Relaxed point defects in NaLa2As3Pt3 (R-3c)

Each is one defect in a periodic cell, named by the atoms that it adds and removes. Nearby atoms may have rearranged, and its site needn't be the most stable one. Unless it was free, the lattice is the bulk crystal's, which may come from another functional.

One La vacancy (As18La11Na6Pt18), relaxed in r2SCAN:
53
Lattice="0 4.2722 -8.4525 0 -4.2722 -16.905 -11.0994 -10.6804 8.4525" pbc="T T T"
La -0.014 -0.002 -21.161
Pt -6.166 -6.4 -19.053
Pt -2.452 -4.287 -19.055
As -4.934 -4.25 -19.014
As -1.25 -2.132 -19.016
La -7.448 -8.52 -16.955
La -3.652 -2.109 -16.955
Na -0.004 -4.249 -16.921
As -2.452 -4.317 -14.881
As -6.135 -6.381 -14.829
Pt -4.926 -4.226 -14.795
Pt -1.292 -2.149 -14.763
La -7.419 -8.53 -12.652
Na -3.697 -6.405 -12.702
La -3.687 -2.162 -12.655
Pt -9.91 -12.809 -10.607
As -8.636 -10.699 -10.567
Pt -9.853 -8.592 -10.624
Pt -6.185 -6.389 -10.575
As -4.906 -4.278 -10.555
Pt -2.433 -4.238 -10.614
Pt -2.481 -0.012 -10.617
As -8.643 -6.44 -10.491
As -1.218 -2.135 -10.505
As -1.208 2.118 -10.541
Na -7.416 -8.569 -8.458
Na -3.681 -2.145 -8.461
La -7.398 -4.273 -8.416
As -9.945 -12.764 -6.402
As -9.872 -8.639 -6.373
As -6.192 -6.38 -6.352
As -2.384 -4.235 -6.36
As -2.505 0.006 -6.381
Pt -8.6 -10.725 -6.317
Pt -8.684 -6.485 -6.303
Pt -4.843 -4.282 -6.321
Pt -1.209 -2.09 -6.328
Pt -1.193 2.101 -6.339
La -7.393 -8.561 -4.255
La -3.69 -2.124 -4.271
Na -11.089 -10.689 -4.241
Na -7.412 -4.278 -4.234
Pt -9.829 -8.546 -2.145
As -8.649 -6.388 -2.076
Pt -6.182 -6.438 -2.126
As -4.954 -4.291 -2.11
La -11.098 -10.731 -0.041
La -3.7 -2.145 0.008
As -9.827 -8.534 2.06
As -6.18 -6.449 2.098
Pt -8.673 -6.322 2.145
Pt -4.98 -4.293 2.096
La -11.094 -10.68 4.252
